Relaxed point defects in ZnLiTi4O8 (F-43m)

Each is one defect in a periodic cell, named by the atoms that it adds and removes. Nearby atoms may have rearranged, and its site needn't be the most stable one. Unless it was free, the lattice is the bulk crystal's, which may come from another functional.

One O vacancy (Li6O47Ti24Zn6, net moment 13.2 μB), relaxed in r2SCAN:
83
Lattice="8.4176 -4.2088 4.2088 8.4176 4.2088 -4.2088 -4.2088 4.2088 8.4176" pbc="T T T"
Li 6.348 2.115 -2.105
Ti 11.562 1.215 -1.063
Ti 9.654 3.147 -1.057
O 5.193 1.008 -0.979
O 7.489 3.223 -0.987
Ti 7.427 5.18 -0.988
O 13.598 0.936 -0.933
Zn 4.213 4.199 -0.012
O 3.278 0.976 0.944
O 5.186 -0.958 0.974
O 13.594 -0.956 0.962
O 11.692 0.935 0.974
Ti 5.274 1.041 1.041
Ti 13.689 1.052 1.039
Ti 7.433 3.232 0.965
O 9.393 3.254 0.976
O 7.436 5.221 1.001
O 7.281 1.136 1.131
O 5.366 3.093 1.139
Ti 3.154 -1.065 1.233
Li 6.299 -2.096 2.121
Li 2.109 2.08 2.107
Li 10.536 2.106 2.084
Li 6.311 6.322 2.138
O 11.471 -1.129 3.068
O 5.332 1.136 3.09
O 13.788 1.137 3.073
O 7.279 3.054 3.061
Ti 9.483 -1.021 3.186
Ti 7.343 1.049 3.161
O 9.371 0.969 3.232
Ti 5.238 3.141 3.163
Ti 3.188 5.23 3.186
O 7.479 -0.94 3.267
O 0.963 0.977 3.273
O 3.246 3.246 3.252
O 11.675 3.264 3.261
O 5.161 5.161 3.265
Zn 3.935 -0.248 3.942
Zn 8.416 4.197 4.2
O 9.371 -0.974 5.179
O 7.464 0.949 5.161
Ti 9.444 1.008 5.207
Ti 3.161 3.145 5.239
O 5.154 3.274 5.155
O 3.266 5.159 5.165
O 7.29 -3.078 5.345
O 5.335 -1.143 5.348
Ti 7.348 -1.052 5.256
Ti 1.037 1.041 5.267
O 3.094 1.141 5.344
O 11.48 1.129 5.344
O 9.553 3.059 5.344
Ti 11.594 3.185 5.252
Ti 5.251 5.261 5.252
O 7.29 5.324 5.327
O 5.328 7.285 5.326
O 1.135 3.092 5.365
Li 6.291 2.108 6.292
O 7.278 -1.133 7.274
Ti 3.154 1.046 7.344
O 1.135 1.138 7.288
O 9.551 1.149 7.282
O 3.056 3.058 7.278
O 11.471 3.063 7.261
O 5.327 5.325 7.289
Ti 5.247 -1.029 7.358
Ti 0.963 3.231 7.431
Ti 9.38 3.169 7.394
O 7.427 3.265 7.431
Ti -1.006 5.192 7.409
O 5.153 0.951 7.474
O -0.986 3.229 7.486
Zn 8.41 0 8.424
Zn 4.199 4.198 8.415
Zn 12.618 4.199 8.406
O 5.159 -0.96 9.368
O 3.236 0.966 9.368
Ti 7.396 3.187 9.393
Ti 5.207 1.026 9.466
O 7.277 1.152 9.572
O 5.342 3.063 9.553
O 5.337 1.133 11.479
